Relaxed structures: Im-3m Nb(110) on P63/mmc Er(10-11)

6 cells of Nb(110) on 2 of Er(10-11), with [001] along [2-1-1-3]; the film is strained by +1.3% and −3.2% in the plane and +1.7% along its normal. The learned potential PET-MAD placed the film on the substrate, for up to three pairs of terminations. DFT then relaxed up to 6 Å on each side of the interface, with the rest of the substrate held and the rest of the film rigid, and the same atoms of each slab alone.

The interface (Er20Nb30), relaxed in r2SCAN+rVV10:
50
Lattice="1.7842 6.3231 0 -7.1369 0 0 0 0 38.4" pbc="T T F"
Er -3.564 1.015 7.503
Er 0.004 1.015 7.503
Er -3.57 4.405 7.941
Er -0.002 4.405 7.941
Er -5.352 2.494 10.15
Er -1.783 2.494 10.15
Er -5.354 5.89 10.62
Er -1.786 5.89 10.62
Er -3.569 4.002 12.988
Er 0 4.002 12.988
Er -5.353 1.092 13.437
Er -1.784 1.092 13.437
Er -5.369 5.544 15.719
Er -1.793 5.553 15.706
Er -3.563 2.6 16.094
Er 0.007 2.592 16.083
Er -5.303 0.652 18.531
Er -1.84 0.726 18.507
Er -5.257 4.115 18.8
Er -1.712 4.109 18.77
Nb -0.174 0.671 21.282
Nb -3.78 4.951 21.336
Nb -1.124 5.937 21.299
Nb -4.643 1.767 21.36
Nb -2.06 2.758 21.417
Nb 0.595 3.812 21.431
Nb -5.143 0.151 23.68
Nb -2.439 1.19 23.673
Nb 0.217 2.242 23.697
Nb -4.269 3.314 23.694
Nb -1.566 4.367 23.686
Nb 1.117 5.419 23.695
Nb -0.227 0.668 26.064
Nb -4.687 1.722 26.064
Nb -2.011 2.776 26.064
Nb 0.666 3.83 26.064
Nb -3.795 4.884 26.064
Nb -1.119 5.938 26.064
Nb -5.135 0.141 28.441
Nb -2.459 1.194 28.441
Nb 0.218 2.248 28.441
Nb -4.243 3.302 28.441
Nb -1.567 4.356 28.441
Nb 1.11 5.41 28.441
Nb -0.23 0.665 30.697
Nb -4.69 1.719 30.697
Nb -2.014 2.772 30.697
Nb 0.662 3.826 30.697
Nb -3.798 4.88 30.697
Nb -1.122 5.934 30.697

The strained slab of Im-3m Nb(110) alone (Nb30), relaxed in r2SCAN+rVV10:
30
Lattice="1.7842 6.3231 0 -7.1369 0 0 0 0 22.4" pbc="T T F"
Nb -0.22 0.653 6.545
Nb -4.68 1.706 6.545
Nb -2.004 2.76 6.545
Nb 0.673 3.814 6.545
Nb -3.788 4.868 6.545
Nb -1.112 5.922 6.545
Nb -5.126 0.126 8.821
Nb -2.45 1.18 8.821
Nb 0.227 2.234 8.821
Nb -4.234 3.288 8.821
Nb -1.558 4.342 8.821
Nb 1.119 5.396 8.821
Nb -0.219 0.654 11.198
Nb -4.68 1.707 11.198
Nb -2.004 2.761 11.198
Nb 0.673 3.815 11.198
Nb -3.788 4.869 11.198
Nb -1.111 5.923 11.198
Nb -5.128 0.126 13.574
Nb -2.452 1.18 13.574
Nb 0.225 2.234 13.574
Nb -4.236 3.288 13.574
Nb -1.56 4.341 13.574
Nb 1.117 5.395 13.574
Nb -0.222 0.65 15.83
Nb -4.683 1.704 15.83
Nb -2.007 2.758 15.83
Nb 0.67 3.812 15.83
Nb -3.791 4.866 15.83
Nb -1.115 5.919 15.83
